Relaxed structures: amorphous Si29As27Ge9Se35

A learned potential made each cell by melting and quenching, and DFT then relaxed it at 0 K.

A cell of the glass, with its volume free (As26Ge9Se34Si28), relaxed in r2SCAN+rVV10:
97
Lattice="13.9595 0 0 0 13.9595 0 0 0 13.9595" pbc="T T T"
Se 0.338 10.037 0.051
As 6.972 0.527 0.271
Se 10.236 2.766 0.801
Se 11.201 7.95 0.853
Si 11.813 1.104 0.998
Si 13.247 8.712 1.566
Si 8.456 1.621 1.767
As 3.978 10.224 1.774
As 11.05 12.986 1.768
Se 0.616 6.879 1.86
Se 7.098 12.826 2.004
As 0.893 12.889 2.05
Se 3.167 2.272 2.204
Se 13.188 1.939 2.731
Se 9.07 5.621 2.73
Se 6.948 3.013 2.841
Si 1.396 1.019 2.937
Si 10.578 8.688 2.931
Se 8.537 9.694 2.92
Si 2.656 11.74 3.123
As 9.093 13.765 3.162
Se 12.491 9.887 3.415
As 5.668 6.848 3.548
As 3.82 8.453 3.468
Ge 12.771 13.362 3.673
Ge 1.741 7.073 3.939
Si 8.63 3.884 4.152
Si 10.289 6.809 4.241
Se 4.288 12.915 4.177
Se 12.222 5.62 4.292
Si 3.202 2.784 4.471
Si 7.328 8.41 4.466
Se 9.998 2.348 4.92
Si 2.461 5.015 5.002
Se 1.58 1.336 5.207
Se 6.41 10.306 5.398
Si 4.245 9.628 5.502
As 2.756 11.519 5.509
Si 4.466 6.131 5.576
As 5.313 2.143 5.651
As 0.594 8.389 5.736
Ge 12.579 3.058 5.846
Si 13.434 6.342 6.147
As 8.809 7.367 6.063
As 7.992 5.026 6.219
Ge 5.616 4.386 6.7
As 0.943 4.625 6.746
As 4.324 7.924 7.156
Se 12.13 0.982 7.29
Se 4.431 0.871 7.558
Si 11.628 4.336 7.746
Si 2.017 8.053 7.686
Se 11.868 6.673 7.753
Se 8.31 1.97 8.09
Ge 9.28 4.152 8.131
As 13.285 9.91 8.496
As 1.84 10.325 8.497
As 4.493 4.311 8.87
Se 1.164 1.308 9.166
Si 12.85 1.664 9.283
Se 10.288 9.16 9.282
Si 5.002 2.063 9.436
As 1.271 6.509 9.393
As 8.107 7.963 9.516
Se 9.159 12.486 9.479
Se 13.151 12.068 9.562
Se 12.508 3.88 9.8
Si 8.342 5.556 9.849
As 7.265 2.074 10.232
Si 6.013 5.404 10.304
As 5.363 7.7 10.329
Ge 13.947 8.457 10.382
Si 11.223 12.455 10.692
Si 2.068 9.633 10.793
Ge 3.004 7.479 10.925
Ge 7.728 10.755 10.893
Se 5.932 12.474 10.935
Si 7.748 13.779 10.896
As 11.429 0.863 11.031
Si 1.669 1.447 11.362
Se 3.977 1.497 11.443
Si 10.705 8.953 11.532
Se 12.389 7.398 11.804
Se 9.366 5.448 11.898
Si 8.732 7.674 11.878
Se 3.168 10.957 12.326
Se 0.491 3.054 12.53
Se 5.588 4.792 12.484
Si 5.438 7.099 12.614
As 11.117 11.05 12.616
Se 0.968 13.586 12.575
Ge 13.058 1.095 12.861
As 8.968 13.79 12.927
As 8.741 11.377 13.169
As 3.159 7.136 13.421
Se 7.245 8.166 13.594
Si 2.581 9.425 13.949

A cell of the glass, with its volume free (As28Ge9Se36Si30), relaxed in r2SCAN+rVV10:
103
Lattice="13.9563 0 0 0 13.9563 0 0 0 13.9563" pbc="T T T"
Si 0.164 9.814 0.032
Ge 7.533 1.027 0.091
Se 5.514 7.612 0.054
Si 13.333 4.486 0.179
Se 11.91 1.274 0.296
Si 13.955 2.257 0.646
Se 11.234 4.884 1.057
Se 8.893 12.953 1.088
Si 2.474 0.621 1.192
As 0.693 6.195 1.216
Se 2.671 12.28 1.188
Si 4.904 12.662 1.434
Se 4.708 1.044 1.601
Se 8.525 2.616 1.649
As 2.778 4.884 1.57
Si 10.781 2.734 1.668
Si 4.399 6.61 1.801
Se 10.841 9.453 2.286
Se 0.433 10.044 2.352
Se 0.954 1.555 2.628
Se 7.632 8.461 2.746
As 3.515 8.53 2.809
Se 5.983 5.417 2.981
Si 7.989 12.223 3.126
Si 9.004 10.136 3.462
Si 12.495 10.213 3.62
As 5.673 11.92 3.578
Se 11.727 2.181 3.723
Ge 5.597 9.339 3.862
As 2.348 4.954 3.997
Se 12.189 12.421 4.197
Se 9.005 4.589 4.36
Se 12.704 5.503 4.534
Ge 9.349 7.083 4.527
As 2.326 7.393 4.683
Se 8.74 13.73 4.656
Si 4.598 5.048 4.77
Ge 5.234 0.722 4.952
Si 11.063 3.937 5.01
As 2.659 0.496 5.393
Si 10.32 12.281 5.558
Se 13.039 9.305 5.654
Se 9.346 10.186 5.713
As 5.702 3.284 5.916
Si 5.873 8.31 6.073
Si 12.652 7.088 6.16
As 4.078 6.768 6.347
Se 2.968 10.566 6.276
As 7.812 7.119 6.436
Se 0.739 3.464 6.716
Si 3.297 12.76 6.873
Ge 7.751 4.678 6.967
Se 10.821 3.013 7.102
Se 5.583 13.328 7.288
Ge 2.465 1.962 7.396
Se 10.516 12.829 7.714
Se 6.114 9.842 7.758
As 4.464 3.236 8.02
As 11.26 7.065 8.047
As 13.938 7.085 8.137
Ge 12.714 13.921 8.056
Si 3.913 9.87 8.34
Si 13.819 4.696 8.45
Se 7.923 1.595 8.487
Si 11.507 4.723 8.521
Se 0.165 11.671 8.496
Si 5.669 1.29 8.67
Si 2.186 12.715 8.904
As 6.541 5.577 9.254
As 3.067 7.825 9.317
Se 1.909 0.915 9.525
As 8.41 7.171 9.805
As 3.615 11.362 10.202
As 11.338 10.157 10.252
Se 12.107 0.249 10.437
Si 5.256 7.292 10.396
Se 0.516 3.813 10.452
Si 7.559 2.002 10.734
Ge 13.754 10.563 10.66
As 10.884 4.065 10.777
Se 5.442 1.011 10.904
As 6.932 8.769 10.915
Ge 2.085 9.508 10.895
Si 7.372 4.322 11.131
Si 10.946 12.376 11.168
As 8.558 12.725 11.209
As 13.441 7.228 11.584
As 9.239 5.662 11.733
Si 12.911 4.894 11.78
As 9.172 1.007 12.115
Se 2.738 5.307 12.22
Si 4.844 6.165 12.393
Si 11.055 9.894 12.629
Se 5.85 4.161 12.831
As 0.014 11.88 12.793
Si 1.379 6.946 13.016
Se 1.634 1.469 13.186
As 2.35 9.07 13.331
Si 8.057 11.645 13.286
Se 8.884 9.499 13.35
As 11.642 12.045 13.429
Se 5.737 11.638 13.483
As 12.374 8.17 13.621

A cell of the glass, with its volume free (As26Ge9Se34Si28), relaxed in r2SCAN+rVV10:
97
Lattice="13.7296 0 0 0 13.7296 0 0 0 13.7296" pbc="T T T"
Si 9.884 6.071 0.046
Se 11.876 7.215 0.041
As 8.771 12.414 0.15
Ge 9.669 9.945 0.278
Se 8.687 2.56 0.351
Se 2.377 4.868 0.578
Se 1.616 12.061 0.602
As 4.515 8.022 0.952
Si 5.133 11.343 1.21
Se 11.764 0.535 1.345
Si 3.538 13.025 1.341
Se 11.666 10.628 1.646
Si 7.351 11.529 1.762
Si 10.4 12.489 1.848
Se 8.612 5.942 1.949
Si 3.62 6.094 2.106
Se 7.976 9.383 2.118
Si 9.179 3.715 2.282
As 1.437 1.83 2.522
As 6.664 1.151 2.816
Se 11.386 3.932 2.815
As 4.67 9.644 2.837
Se 5.249 4.965 3.23
As 0.77 8.957 3.184
Si 11.607 1.698 3.288
Si 3.141 0.367 3.361
Ge 2.06 6.929 3.715
As 0.132 12.463 3.878
As 7.126 12.639 3.857
Si 2.666 10.202 4.011
Se 0.395 5.291 4.057
As 9.538 12.492 4.123
Si 13.633 1.088 4.177
As 8.073 2.671 4.151
Si 1.677 3.418 4.307
Si 4.944 1.42 4.431
Si 9.792 1.05 4.606
Se 11.051 7.835 4.635
Ge 4.018 3.603 4.901
As 2.357 12.408 4.874
Si 13.018 8.984 5.121
As 12.468 11.318 5.545
Se 3.538 7.036 5.626
Se 7.027 9.125 5.653
Se 0.449 2.397 5.982
Si 3.256 9.237 6.06
As 5.517 0.446 6.567
Se 10.568 1.11 6.794
Ge 10.43 7.232 6.901
As 0.319 7.671 6.856
As 5.278 10.072 7.056
As 3.298 1.41 7.234
Se 10.196 4.863 7.216
As 3.906 3.799 7.332
Ge 8.646 8.909 7.407
Se 10.075 10.811 7.388
As 6.817 2.401 7.502
Ge 13.726 11.162 7.66
As 1.699 9.392 7.902
Si 8.718 0.984 8.17
Si 12.215 7.838 8.32
Se 0.713 13.319 8.335
Se 5.875 6.107 8.423
Si 5.637 8.401 8.731
Ge 11.814 10.095 8.909
Se 12.515 2.838 9.135
Se 8.098 12.684 9.093
Si 11.025 4.65 9.371
Si 3.953 1.052 9.485
Se 7.627 9.149 9.568
Se 4.353 12.506 9.715
As 5.924 2.389 9.814
As 12.396 6.448 10.202
Se 3.974 8.324 10.3
As 9.405 1.711 10.438
Si 4.687 6.17 10.38
Se 2.981 4.642 10.631
Ge 7.163 0.411 10.749
As 9.065 4.117 10.693
Ge 0.885 13.054 10.693
Si 11.774 1.775 11.012
Se 1.289 10.708 11.082
Se 11.132 10.062 11.241
As 2.258 1.35 11.282
Se 12.37 13.364 11.517
Si 11.043 7.805 11.672
Si 5.315 12.802 11.76
Se 8.853 7.157 12.017
Se 5.755 5.802 12.413
Se 12.214 3.213 12.748
Si 3.954 4.427 12.711
As 5.052 10.622 12.682
Si 10.055 3.929 12.866
Si 2.656 10.556 12.906
As 3.893 0.622 13.002
Se 5.246 2.574 13.199
Se 2.337 8.389 13.586

A cell of the glass, with its volume free (As28Ge9Se36Si30), relaxed in r2SCAN+rVV10:
103
Lattice="14.0505 0 0 0 14.0505 0 0 0 14.0505" pbc="T T T"
As 6.328 9.505 0.313
As 7.179 11.803 0.497
As 4.846 12.68 0.69
Se 9.651 7.94 0.756
Se 12.001 13.817 0.898
Se 2.401 1.076 0.991
Si 1.395 3.069 1.112
Se 5.187 6.393 1.1
Si 4.254 10.419 1.073
Si 11.241 11.693 1.099
Se 12.837 10.139 1.542
Se 13.028 6.608 1.755
Si 4.702 4.237 1.866
Ge 7.553 7.827 2.008
Se 13.442 2.603 2.208
Se 1.336 12.34 2.192
Se 8.987 1.47 2.465
Si 10.886 7.018 2.451
Se 2.533 4.466 2.569
Si 10.649 0.021 2.758
Se 9.596 5.204 2.935
Se 9.897 11.859 2.917
Ge 1.556 0.526 3.229
As 3.893 9.603 3.268
Se 6.186 3.482 3.354
Si 12.625 9.974 3.823
As 13.977 6.053 3.919
Si 2.13 11.096 3.851
Si 12.988 3.924 4.025
As 6.076 12.865 4.191
As 10.893 8.424 4.356
Se 0.766 9.226 4.366
As 3.905 14.048 4.515
Se 11.727 0.683 4.617
Si 10.702 3.991 4.569
Si 5.372 10.642 4.802
Ge 9.495 1.841 4.947
Se 4.077 6.477 5.093
As 7.185 9.101 5.095
Ge 5.249 4.352 5.441
Se 12.47 11.607 5.375
Si 12.321 6.924 5.491
As 2.39 12.469 5.815
Se 0.092 3.244 5.947
Ge 4.586 1.896 6.16
Si 5.869 7.396 6.267
Se 8.89 12.31 6.356
Si 6.787 13.182 6.436
Se 7.119 5.473 6.486
As 10.919 5.35 6.56
Ge 0.188 10.43 6.613
Si 4.076 11.079 6.716
Se 6.803 1.39 6.896
Si 8.201 10.195 7.015
Se 13.416 8.055 7.188
Si 12.464 3.768 7.414
Se 10.152 9.159 7.549
As 3.049 9.225 7.803
As 1.192 0.879 7.958
Se 11.127 2.026 8.144
As 5.443 12.266 8.206
As 3.367 2.012 8.261
Ge 1.428 5.998 8.271
As 3.497 4.454 8.401
As 5.222 8.204 8.472
Si 6.579 10.233 8.69
As 13.797 4.237 9.342
As 2.54 13.302 9.265
Se 8.964 4.931 9.354
As 9.671 12.272 9.646
Ge 12.775 7.503 9.686
Si 10.234 10.048 9.699
As 0.623 11.752 9.754
Si 0.579 2.052 9.897
Si 10.442 3.291 9.957
Si 2.189 9.855 10.02
Se 1.217 7.689 10.435
Se 5.933 2.754 10.529
Se 12.355 9.702 10.512
Si 3.922 3.893 10.617
Se 8.942 8.576 10.944
Si 7.291 10.136 10.916
As 12.961 0.757 10.986
Si 7.802 3.924 11.034
As 12.163 4.401 11.193
Se 6.077 13.557 11.38
Se 9.2 2.145 11.49
Si 2.267 2.42 11.509
Ge 2.467 14.039 11.651
Se 3.999 5.859 11.767
Si 3.704 10.315 11.896
As 0.281 12.934 12.038
As 9.853 12.86 12.036
As 5.619 8.863 12.056
Si 7.639 12.08 12.198
Si 4.265 12.604 12.408
As 12.835 2.559 12.723
Se 7.707 5.458 12.714
As 0.954 3.836 12.943
Se 10.4 10.811 13.238
Si 5.541 5.139 13.263
Se 2.523 9.68 13.798
Se 5.068 3.031 14.009

A cell of the glass, with its volume free (As26Ge9Se34Si28), relaxed in r2SCAN+rVV10:
97
Lattice="13.905 0 0 0 13.905 0 0 0 13.905" pbc="T T T"
Si 2.805 0.342 0.195
As 0.287 6.513 0.45
Se 8.814 2.454 0.587
Se 0.823 1.327 0.678
As 13.685 9.868 0.679
Se 3.738 5.977 0.87
Si 10.322 0.794 1.001
Se 10.589 5.805 1.157
Se 7.596 10.237 1.16
Si 5.845 11.718 1.195
As 6.316 0.153 1.425
Si 1.931 3.22 1.37
Si 1.746 10.993 1.421
As 3.505 9.405 1.812
Ge 10.314 3.63 2.044
Se 11.98 1.959 2.084
As 4.237 2.805 2.056
As 3.984 0.374 2.249
Se 9.583 12.969 2.226
Si 0.138 8.127 2.299
Si 2.729 6.052 2.92
As 0.845 4.434 3.097
Ge 11.604 10.128 3.124
Se 1.17 12.428 3.142
As 4.633 11.139 3.196
Si 6.797 10.156 3.3
Se 6.539 7.876 3.476
As 2.152 8.295 3.565
Se 12.349 7.781 3.715
As 7.471 2.508 3.887
Ge 8.606 0.017 4.197
As 9.309 4.032 4.289
Si 3.789 3.207 4.404
Se 4.32 5.431 4.463
Ge 13.513 11.123 4.523
Se 1.577 2.864 4.771
Si 9.973 10.266 5.028
As 7.879 11.467 5.039
Se 10.596 0.493 5.475
Si 7.214 7.691 5.611
Se 9.455 8.058 5.78
Si 10.188 2.627 6.106
Si 6.871 3.273 6.089
As 4.802 2.136 6.332
As 12.86 12.615 6.535
Si 6.651 5.636 6.62
Si 0.571 10.849 6.727
Se 13.674 4.557 6.918
Se 2.586 7.023 6.891
Se 6.089 9.192 6.953
As 11.136 10.876 7.015
Se 2.648 11.729 7.02
Se 8.434 2.567 7.616
Se 12.253 7.89 7.62
Si 11.874 3.36 7.665
Ge 4.562 6.055 7.759
Ge 0.575 0.859 7.979
Se 7.236 12.587 7.988
Ge 4.194 3.653 8.227
Si 0.048 9.227 8.315
As 8.023 6.108 8.531
Ge 9.307 11.455 8.528
Si 12.897 5.936 8.584
Si 7.074 8.289 8.834
Si 1.77 7.774 8.872
Se 12.461 1.667 9.044
Se 4.445 13.808 9.145
Se 10.994 4.842 9.184
Se 2.172 2.889 9.351
Ge 2.751 11.734 9.486
Se 5.871 3.175 9.891
As 5.237 7.152 9.901
As 8.979 9.407 9.87
Se 10.5 12.895 9.952
Si 6.422 12.942 10.091
Se 3.375 8.754 10.18
As 0.645 6.217 10.257
Se 1.084 13.675 10.307
Si 6.852 5.193 10.427
Se 13.397 10.135 10.368
Si 2.984 1.082 10.544
As 5.863 10.852 11.11
Si 13.521 8.058 11.402
As 7.53 0.601 11.501
Si 9.194 12.793 11.809
As 8.177 10.509 11.937
Se 11.419 7.444 12.08
Se 7.854 5.335 12.284
As 3.973 1.789 12.607
Se 12.938 3.812 12.58
Si 5.721 0.19 13.006
Si 4.824 11.911 13.013
As 1.209 8.4 13.121
Se 11.03 13.515 13.061
As 2.419 12.085 13.226
Si 12.152 5.655 13.38
As 1.906 4.836 13.519

A cell of the glass, with its volume free (As28Ge9Se36Si30), relaxed in r2SCAN+rVV10:
103
Lattice="14.0663 0 0 0 14.0663 0 0 0 14.0663" pbc="T T T"
Si 0.118 0.389 0.172
Ge 6.956 10.731 0.19
Se 10.883 9.397 0.31
Se 12.586 3.957 0.502
As 0.537 11.04 0.622
As 1.866 4.515 0.735
Si 9.819 11.319 0.857
Si 3.506 8.601 1.214
Si 4.96 11.84 1.152
Se 9.358 4.003 1.423
As 1.706 13.153 1.461
Si 13.454 2.125 1.564
Se 4.943 6.842 1.554
Si 7.613 2.575 1.748
Se 11.502 12.623 1.655
Se 1.576 7.766 2.08
As 1.677 2.547 2.161
Si 2.974 5.928 2.288
Se 8.14 10.68 2.293
As 8.736 0.647 2.53
Se 5.381 13.648 2.519
Se 4.007 10.349 2.593
Se 5.868 3.494 2.919
Se 8.74 7.097 2.879
As 12.279 5.854 3.144
Si 12.471 2.08 3.713
Se 11.841 9.63 3.975
Si 7.155 13.834 4.03
Si 10.087 5.794 4.091
Si 1.261 3.649 4.173
Ge 10.163 1.583 4.287
Se 2.987 5.131 4.468
Ge 9.377 8.947 4.498
As 13.061 4.152 4.796
Si 12.342 7.621 4.757
Se 13.656 0.505 4.943
Si 6.987 3.477 4.94
As 8.639 12.168 4.925
Si 9.304 3.729 4.989
Se 3.198 0.414 5.203
Si 1.393 1.791 5.556
Se 1.232 10.92 5.636
Se 0.314 7.239 5.691
Ge 6.589 1.309 5.861
Se 6.044 8.371 5.997
As 5.328 10.675 6.02
Se 10.469 7.078 6.083
As 10.134 13.795 6.062
Se 6.096 5.126 6.266
Si 0.853 9.068 6.925
Si 7.453 11.462 6.872
Si 4.462 1.164 6.955
As 9.844 4.272 7.241
Si 8.286 0.494 7.332
As 1.093 12.582 7.344
Se 1.188 2.391 7.722
Se 2.876 8.236 7.658
Se 8.854 9.859 7.747
Si 7.66 4.915 7.932
As 3.5 3.12 8
Si 4.089 10.133 8.033
Si 7.007 8.573 8.093
As 13.073 11.777 8.401
Ge 9.178 2.32 8.501
As 13.271 9.321 8.621
As 7.343 12.876 8.748
Ge 4.94 13.607 8.722
As 2.875 11.913 9.037
Se 7.418 6.704 9.307
As 12.118 5.825 9.428
Se 7.189 3.292 9.478
As 0.497 5.803 9.541
Se 5.631 9.631 9.633
Se 11.281 1.927 9.709
Si 3.642 2.264 10.287
As 0.924 8.693 10.295
As 13.708 12.796 10.537
Se 1.717 1.094 10.632
Se 5.277 0.711 10.748
Se 10.149 8.864 10.749
Si 11.63 3.972 10.846
Si 1.349 11.108 10.854
Si 11.724 7.26 11.32
Ge 10.124 14.004 11.35
Se 3.9 4.1 11.582
As 9.518 4.635 11.763
As 11.776 11.984 11.826
As 0.864 5.929 11.943
Ge 13.565 3.896 12.362
As 13.688 8.084 12.35
Ge 1.13 2.024 12.722
Si 9.471 8.368 12.874
Si 2.256 11.126 13.03
Se 7.186 8.606 13.131
Se 3.519 9.156 13.058
As 10.588 6.282 13.247
Se 8.51 12.329 13.332
Se 10.697 1.192 13.377
Si 9.251 2.949 13.433
Se 7.037 2.237 13.623
As 3.33 2.895 13.624
Si 12.902 12.524 13.829
As 3.498 13.037 13.758
